Relaxed structures from a DFT study of cyclo[CH2CH2CH2CH2CHCH] adsorbed on Al-terminated RuAl(100)

They can include metastable forms and reference structures, such as a clean host or a free molecule. Learned potentials proposed many of the starting structures, and made any amorphous part.

A slab (Al48C6H10Ru36), relaxed in rev-vdW-DF2 with the first 48 atoms held:
100
Lattice="10.7907 0 0 -4.1503 9.9606 0 0 0 27.5" pbc="T T F"
Al 0 0 6
Al 4.15 0.83 6
Al 8.3 1.66 6
Al 1.66 2.49 6
Al 5.81 3.32 6
Al -0.83 4.15 6
Al 3.32 4.98 6
Al 7.471 5.81 6
Al 0.83 6.64 6
Al 4.98 7.471 6
Al -1.66 8.3 6
Al 2.49 9.131 6
Ru 2.075 0.415 7.496
Ru 6.225 1.245 7.496
Ru -0.415 2.075 7.496
Ru 3.735 2.905 7.496
Ru 7.886 3.735 7.496
Ru 1.245 4.565 7.496
Ru 5.395 5.395 7.496
Ru -1.245 6.225 7.496
Ru 2.905 7.056 7.496
Ru 7.055 7.886 7.496
Ru 0.415 8.716 7.496
Ru 4.565 9.546 7.496
Al 0 0 8.993
Al 4.15 0.83 8.993
Al 8.3 1.66 8.993
Al 1.66 2.49 8.993
Al 5.81 3.32 8.993
Al -0.83 4.15 8.993
Al 3.32 4.98 8.993
Al 7.471 5.81 8.993
Al 0.83 6.64 8.993
Al 4.98 7.471 8.993
Al -1.66 8.3 8.993
Al 2.49 9.131 8.993
Ru 2.075 0.415 10.489
Ru 6.225 1.245 10.489
Ru -0.415 2.075 10.489
Ru 3.735 2.905 10.489
Ru 7.886 3.735 10.489
Ru 1.245 4.565 10.489
Ru 5.395 5.395 10.489
Ru -1.245 6.225 10.489
Ru 2.905 7.056 10.489
Ru 7.055 7.886 10.489
Ru 0.415 8.716 10.489
Ru 4.565 9.546 10.489
Al 4.149 0.836 11.972
Al 8.297 1.655 11.976
Al 1.659 2.502 11.975
Al 5.811 3.308 11.975
Al -0.826 4.155 11.976
Al 3.321 4.975 11.973
Al 7.483 5.814 11.975
Al 0.822 6.629 11.986
Al 4.985 7.471 11.972
Al -1.665 8.3 11.971
Al 2.498 9.142 11.986
Al 6.628 9.957 11.975
Ru 2.062 0.424 13.527
Ru 6.227 1.218 13.549
Ru -0.418 2.077 13.524
Ru 3.735 2.905 13.533
Ru 7.889 3.733 13.524
Ru 1.243 4.592 13.55
Ru 5.409 5.386 13.527
Ru -1.216 6.235 13.549
Ru 2.885 7.067 13.479
Ru 7.056 7.886 13.532
Ru 0.436 8.704 13.478
Ru 4.536 9.536 13.549
Al 4.152 0.794 14.784
Al 8.297 1.653 14.805
Al 1.657 2.513 14.796
Al 5.813 3.298 14.795
Al -0.826 4.157 14.805
Al 3.319 5.016 14.784
Al 7.496 5.817 14.794
Al 4.947 7.458 14.776
Al -1.626 8.313 14.776
Al 6.615 9.955 14.794
Al 0.861 6.668 15.062
Al 2.459 9.102 15.063
C 1.07 7.384 16.95
H 3.178 7.774 17.023
H 0.137 8 17.017
C 2.246 8.39 16.95
H 7.21 0.018 18.221
H 0.25 5.799 18.221
H 2.021 5.881 18.182
C 1.104 6.503 18.2
C 2.206 9.274 18.198
H 1.289 9.897 18.174
C 1.095 7.364 19.475
H 0.116 7.877 19.536
H 3.187 7.906 19.544
C 2.209 8.418 19.476
H 1.174 6.731 20.375
H 2.126 9.054 20.373

A slab (Al48C6H10Ru36), relaxed in rev-vdW-DF2 with the first 48 atoms held:
100
Lattice="10.7907 0 0 -4.1503 9.9606 0 0 0 27.5" pbc="T T F"
Al 0 0 6
Al 4.15 0.83 6
Al 8.3 1.66 6
Al 1.66 2.49 6
Al 5.81 3.32 6
Al -0.83 4.15 6
Al 3.32 4.98 6
Al 7.471 5.81 6
Al 0.83 6.64 6
Al 4.98 7.471 6
Al -1.66 8.3 6
Al 2.49 9.131 6
Ru 2.075 0.415 7.496
Ru 6.225 1.245 7.496
Ru -0.415 2.075 7.496
Ru 3.735 2.905 7.496
Ru 7.886 3.735 7.496
Ru 1.245 4.565 7.496
Ru 5.395 5.395 7.496
Ru -1.245 6.225 7.496
Ru 2.905 7.056 7.496
Ru 7.055 7.886 7.496
Ru 0.415 8.716 7.496
Ru 4.565 9.546 7.496
Al 0 0 8.993
Al 4.15 0.83 8.993
Al 8.3 1.66 8.993
Al 1.66 2.49 8.993
Al 5.81 3.32 8.993
Al -0.83 4.15 8.993
Al 3.32 4.98 8.993
Al 7.471 5.81 8.993
Al 0.83 6.64 8.993
Al 4.98 7.471 8.993
Al -1.66 8.3 8.993
Al 2.49 9.131 8.993
Ru 2.075 0.415 10.489
Ru 6.225 1.245 10.489
Ru -0.415 2.075 10.489
Ru 3.735 2.905 10.489
Ru 7.886 3.735 10.489
Ru 1.245 4.565 10.489
Ru 5.395 5.395 10.489
Ru -1.245 6.225 10.489
Ru 2.905 7.056 10.489
Ru 7.055 7.886 10.489
Ru 0.415 8.716 10.489
Ru 4.565 9.546 10.489
Al -0.002 0.012 11.975
Al 4.152 0.819 11.974
Al 8.305 1.667 11.977
Al 1.66 2.486 11.973
Al 5.825 3.325 11.976
Al -0.835 4.136 11.985
Al 3.324 4.983 11.973
Al 7.463 5.809 11.971
Al 0.839 6.649 11.986
Al 4.966 7.466 11.977
Al -1.662 8.306 11.97
Al 2.487 9.124 11.976
Ru 2.076 0.415 13.531
Ru 6.23 1.243 13.523
Ru 3.75 2.896 13.524
Ru 1.224 4.576 13.489
Ru 5.398 5.396 13.535
Ru -1.229 6.21 13.471
Ru 7.042 7.894 13.526
Ru 0.418 8.69 13.544
Ru 4.56 9.548 13.523
Ru -0.417 2.101 13.55
Ru 7.919 3.748 13.554
Ru 2.871 7.046 13.556
Al -0.003 0.019 14.794
Al 4.154 0.807 14.794
Al 8.305 1.669 14.805
Al 1.66 2.524 14.782
Al 5.838 3.326 14.793
Al 3.291 4.968 14.774
Al 7.504 5.826 14.787
Al 4.957 7.466 14.795
Al -1.657 8.264 14.773
Al 2.484 9.124 14.807
Al -0.796 4.191 15.068
Al 0.769 6.607 15.062
H -2.435 5.973 16.77
C -0.569 4.845 17.011
H 1.524 5.347 17.026
C 0.567 5.911 16.977
H -1.188 8.023 17.539
C -1.896 5.37 17.561
H -0.271 3.989 17.653
H 8.22 4.529 17.792
H 1.285 7.719 17.97
C 0.565 6.899 18.153
C -0.824 7.467 18.433
C -1.796 6.334 18.749
H -2.796 6.726 19.002
H 0.906 6.394 19.082
H -0.791 8.2 19.256
H -1.431 5.783 19.636

A slab (Al48C6H10Ru36), relaxed in rev-vdW-DF2 with the first 48 atoms held:
100
Lattice="10.7907 0 0 -4.1503 9.9606 0 0 0 27.5" pbc="T T F"
Al 0 0 6
Al 4.15 0.83 6
Al 8.3 1.66 6
Al 1.66 2.49 6
Al 5.81 3.32 6
Al -0.83 4.15 6
Al 3.32 4.98 6
Al 7.471 5.81 6
Al 0.83 6.64 6
Al 4.98 7.471 6
Al -1.66 8.3 6
Al 2.49 9.131 6
Ru 2.075 0.415 7.496
Ru 6.225 1.245 7.496
Ru -0.415 2.075 7.496
Ru 3.735 2.905 7.496
Ru 7.886 3.735 7.496
Ru 1.245 4.565 7.496
Ru 5.395 5.395 7.496
Ru -1.245 6.225 7.496
Ru 2.905 7.056 7.496
Ru 7.055 7.886 7.496
Ru 0.415 8.716 7.496
Ru 4.565 9.546 7.496
Al 0 0 8.993
Al 4.15 0.83 8.993
Al 8.3 1.66 8.993
Al 1.66 2.49 8.993
Al 5.81 3.32 8.993
Al -0.83 4.15 8.993
Al 3.32 4.98 8.993
Al 7.471 5.81 8.993
Al 0.83 6.64 8.993
Al 4.98 7.471 8.993
Al -1.66 8.3 8.993
Al 2.49 9.131 8.993
Ru 2.075 0.415 10.489
Ru 6.225 1.245 10.489
Ru -0.415 2.075 10.489
Ru 3.735 2.905 10.489
Ru 7.886 3.735 10.489
Ru 1.245 4.565 10.489
Ru 5.395 5.395 10.489
Ru -1.245 6.225 10.489
Ru 2.905 7.056 10.489
Ru 7.055 7.886 10.489
Ru 0.415 8.716 10.489
Ru 4.565 9.546 10.489
Al 0.001 0.005 11.973
Al 4.145 0.825 11.976
Al 8.299 1.675 11.976
Al 1.662 2.475 11.977
Al 5.815 3.327 11.976
Al -0.829 4.143 11.971
Al 3.332 4.983 11.975
Al 7.459 5.801 11.985
Al 0.836 6.641 11.97
Al 4.977 7.469 11.973
Al -1.656 8.312 11.986
Al 2.479 9.127 11.974
Ru 6.222 1.248 13.523
Ru -0.415 2.078 13.535
Ru 3.74 2.901 13.524
Ru 1.258 4.556 13.526
Ru 5.42 5.404 13.55
Ru -1.266 6.234 13.471
Ru 2.905 7.056 13.531
Ru 7.074 7.871 13.49
Ru 0.39 8.708 13.544
Ru 4.551 9.555 13.524
Ru 2.079 0.379 13.557
Ru 7.884 3.771 13.553
Al 4.147 0.821 14.807
Al 8.296 1.688 14.793
Al 1.665 2.466 14.795
Al 5.816 3.328 14.805
Al -0.828 4.187 14.787
Al 3.339 4.985 14.794
Al 0.795 6.629 14.773
Al 5.011 7.483 14.782
Al 2.468 9.125 14.794
Al 6.64 9.929 14.775
Al 7.494 5.858 15.067
Al -1.667 8.229 15.063
H -1.041 5.002 16.771
C 8.008 6.316 17.011
C -2.221 7.771 16.98
H -3.103 8.445 17.039
H 0.395 6.921 17.527
C -1.8 5.282 17.563
H 7.101 6.271 17.65
H 8.46 4.342 17.795
H -0.801 9.108 17.962
C -1.295 8.136 18.15
C -0.25 7.056 18.425
C -0.941 5.734 18.749
H -0.206 4.951 19.003
H -1.883 8.266 19.083
H 0.424 7.36 19.243
H -1.587 5.872 19.636

A slab (Al48C6H10Ru36), relaxed in rev-vdW-DF2 with the first 48 atoms held:
100
Lattice="10.7907 0 0 -4.1503 9.9606 0 0 0 27.5" pbc="T T F"
Al 0 0 6
Al 4.15 0.83 6
Al 8.3 1.66 6
Al 1.66 2.49 6
Al 5.81 3.32 6
Al -0.83 4.15 6
Al 3.32 4.98 6
Al 7.471 5.81 6
Al 0.83 6.64 6
Al 4.98 7.471 6
Al -1.66 8.3 6
Al 2.49 9.131 6
Ru 2.075 0.415 7.496
Ru 6.225 1.245 7.496
Ru -0.415 2.075 7.496
Ru 3.735 2.905 7.496
Ru 7.886 3.735 7.496
Ru 1.245 4.565 7.496
Ru 5.395 5.395 7.496
Ru -1.245 6.225 7.496
Ru 2.905 7.056 7.496
Ru 7.055 7.886 7.496
Ru 0.415 8.716 7.496
Ru 4.565 9.546 7.496
Al 0 0 8.993
Al 4.15 0.83 8.993
Al 8.3 1.66 8.993
Al 1.66 2.49 8.993
Al 5.81 3.32 8.993
Al -0.83 4.15 8.993
Al 3.32 4.98 8.993
Al 7.471 5.81 8.993
Al 0.83 6.64 8.993
Al 4.98 7.471 8.993
Al -1.66 8.3 8.993
Al 2.49 9.131 8.993
Ru 2.075 0.415 10.489
Ru 6.225 1.245 10.489
Ru -0.415 2.075 10.489
Ru 3.735 2.905 10.489
Ru 7.886 3.735 10.489
Ru 1.245 4.565 10.489
Ru 5.395 5.395 10.489
Ru -1.245 6.225 10.489
Ru 2.905 7.056 10.489
Ru 7.055 7.886 10.489
Ru 0.415 8.716 10.489
Ru 4.565 9.546 10.489
Al 0 0.001 11.974
Al 4.144 0.83 11.969
Al 8.303 1.659 11.968
Al 1.658 2.487 11.97
Al 5.81 3.32 11.966
Al -0.829 4.145 11.968
Al 3.321 4.98 11.966
Al 7.47 5.815 11.968
Al 0.83 6.64 11.965
Al 4.982 7.472 11.967
Al -1.662 8.302 11.968
Al 2.495 9.132 11.967
Ru 2.067 0.413 13.544
Ru 6.221 1.246 13.53
Ru -0.413 2.068 13.543
Ru 3.736 2.907 13.529
Ru 7.884 3.738 13.526
Ru 1.246 4.567 13.526
Ru 5.394 5.394 13.53
Ru -1.242 6.221 13.53
Ru 2.904 7.054 13.53
Ru 7.055 7.892 13.536
Ru 0.418 8.716 13.525
Ru 4.571 9.547 13.539
Al 4.144 0.829 14.791
Al 8.295 1.664 14.783
Al 1.661 2.495 14.792
Al 5.811 3.321 14.795
Al -0.828 4.144 14.791
Al 3.32 4.98 14.795
Al 7.469 5.816 14.789
Al 0.831 6.641 14.794
Al 4.981 7.47 14.783
Al -1.655 8.298 14.781
Al 2.494 9.13 14.787
Al 6.634 9.953 14.851
H 5.155 7.525 17.341
H -2.958 7.747 17.378
H 1.452 0.453 17.523
H 9.998 1.347 17.546
H 3.978 9.632 17.527
C 10.157 0.298 17.816
C -3.53 9.765 17.817
C 4.806 9.463 18.241
C -3.196 8.371 18.265
C 5.109 7.969 18.359
H 4.289 7.45 18.879
H -2.27 8.391 18.865
C 6.45 7.725 19.053
H 6.634 6.646 19.174
H 4.446 9.859 19.21
H 6.415 8.16 20.068

A slab (Al48C6H10Ru36), relaxed in rev-vdW-DF2 with the first 48 atoms held:
100
Lattice="10.7907 0 0 -4.1503 9.9606 0 0 0 27.5" pbc="T T F"
Al 0 0 6
Al 4.15 0.83 6
Al 8.3 1.66 6
Al 1.66 2.49 6
Al 5.81 3.32 6
Al -0.83 4.15 6
Al 3.32 4.98 6
Al 7.471 5.81 6
Al 0.83 6.64 6
Al 4.98 7.471 6
Al -1.66 8.3 6
Al 2.49 9.131 6
Ru 2.075 0.415 7.496
Ru 6.225 1.245 7.496
Ru -0.415 2.075 7.496
Ru 3.735 2.905 7.496
Ru 7.886 3.735 7.496
Ru 1.245 4.565 7.496
Ru 5.395 5.395 7.496
Ru -1.245 6.225 7.496
Ru 2.905 7.056 7.496
Ru 7.055 7.886 7.496
Ru 0.415 8.716 7.496
Ru 4.565 9.546 7.496
Al 0 0 8.993
Al 4.15 0.83 8.993
Al 8.3 1.66 8.993
Al 1.66 2.49 8.993
Al 5.81 3.32 8.993
Al -0.83 4.15 8.993
Al 3.32 4.98 8.993
Al 7.471 5.81 8.993
Al 0.83 6.64 8.993
Al 4.98 7.471 8.993
Al -1.66 8.3 8.993
Al 2.49 9.131 8.993
Ru 2.075 0.415 10.489
Ru 6.225 1.245 10.489
Ru -0.415 2.075 10.489
Ru 3.735 2.905 10.489
Ru 7.886 3.735 10.489
Ru 1.245 4.565 10.489
Ru 5.395 5.395 10.489
Ru -1.245 6.225 10.489
Ru 2.905 7.056 10.489
Ru 7.055 7.886 10.489
Ru 0.415 8.716 10.489
Ru 4.565 9.546 10.489
Al 0.004 0.001 11.973
Al 4.142 0.83 11.971
Al 8.307 1.664 11.987
Al 1.649 2.487 11.976
Al 5.807 3.328 11.972
Al -0.833 4.144 11.974
Al 3.319 4.992 11.976
Al 7.471 5.798 11.974
Al 0.834 6.645 11.974
Al 4.981 7.466 11.973
Al -1.649 8.305 11.974
Al 2.489 9.123 11.987
Ru 2.075 0.415 13.535
Ru 6.234 1.239 13.474
Ru -0.442 2.067 13.547
Ru 3.723 2.913 13.532
Ru 7.887 3.705 13.542
Ru 1.241 4.568 13.523
Ru 5.395 5.395 13.535
Ru -1.242 6.223 13.521
Ru 2.902 7.084 13.547
Ru 7.07 7.876 13.525
Ru 0.443 8.726 13.542
Ru 4.552 9.554 13.494
Al 4.181 0.84 14.79
Al 1.637 2.486 14.795
Al 5.813 3.287 14.79
Al -0.838 4.143 14.8
Al 3.316 5.003 14.795
Al 7.476 5.784 14.792
Al 0.833 6.65 14.801
Al 4.98 7.502 14.783
Al -1.633 8.306 14.792
Al 6.611 9.949 14.783
Al 8.264 1.61 15.046
Al 2.522 9.185 15.046
H 4.882 0.738 17.049
C 7.755 1.171 16.977
H 6.168 2.673 17.037
C 2.734 9.821 16.977
H 8.694 0.988 17.537
H 3.27 9.026 17.534
C 5.539 0.068 17.672
C 7.039 2.333 17.665
H 7.698 3.218 17.721
H 0.832 9.077 17.732
C 5.654 0.696 19.067
C 6.499 1.994 19.061
H 5.91 2.842 19.45
H 4.648 0.89 19.475
H 7.364 1.883 19.735
H 1.967 9.908 19.731
